Relaxed point defects in Tl6PbI8 (Fm-3m)

Each is one defect in a periodic cell, named by the atoms that it adds and removes. Nearby atoms may have rearranged, and its site needn't be the most stable one. Unless it was free, the lattice is the bulk crystal's, which may come from another functional.

One I vacancy (I31Pb4Tl24, net moment 1 μB), relaxed in r2SCAN+rVV10:
59
Lattice="0 13.8516 0 -13.8516 0 0 -13.8516 13.8516 13.8516" pbc="T T T"
Pb -13.446 0 0
I -3.572 0 0
I -13.801 3.26 0
Tl -10.4 3.43 0
Tl -3.434 3.378 0
I -6.925 3.67 0
I -10.24 6.926 0
Pb -6.912 6.926 0
I -3.698 6.926 0
I -6.925 10.182 0
Tl -10.4 10.421 0
Tl -3.434 10.474 0
I -13.801 10.591 0
I -6.937 6.926 3.267
I -13.801 13.852 3.26
Tl -10.4 13.852 3.43
Tl -3.434 13.852 3.378
Tl -13.867 3.46 3.46
I -10.39 3.458 3.458
Tl -6.907 3.463 3.463
I -3.465 3.467 3.467
Tl -10.398 6.926 3.471
Tl -3.47 6.926 3.452
Tl -13.867 10.392 3.46
I -10.39 10.393 3.458
Tl -6.907 10.388 3.463
I -3.465 10.385 3.467
I -13.855 6.926 3.662
I -6.925 13.852 3.67
I -17.123 6.926 6.926
Pb -13.872 6.926 6.926
I -10.593 6.926 6.926
I -13.855 10.19 6.926
Tl -17.321 10.4 6.926
Tl -10.398 10.381 6.926
I -6.937 10.585 6.926
Pb -20.763 13.852 6.926
I -17.549 13.852 6.926
I -10.24 13.852 6.926
I -6.937 17.118 6.926
Tl -17.321 17.303 6.926
Tl -10.398 17.322 6.926
I -13.855 17.513 6.926
I -20.776 13.852 10.182
I -13.855 20.777 10.19
I -24.241 10.393 10.393
Tl -20.759 10.388 10.388
I -17.317 10.385 10.385
Tl -13.867 10.392 10.392
Tl -24.252 13.852 10.421
I -24.241 17.31 10.393
Tl -20.759 17.315 10.388
I -17.317 17.318 10.385
Tl -13.867 17.311 10.392
Tl -17.321 20.777 10.4
Tl -10.398 20.777 10.381
Tl -17.285 13.852 10.474
I -13.801 13.852 10.591
I -20.789 20.777 10.585
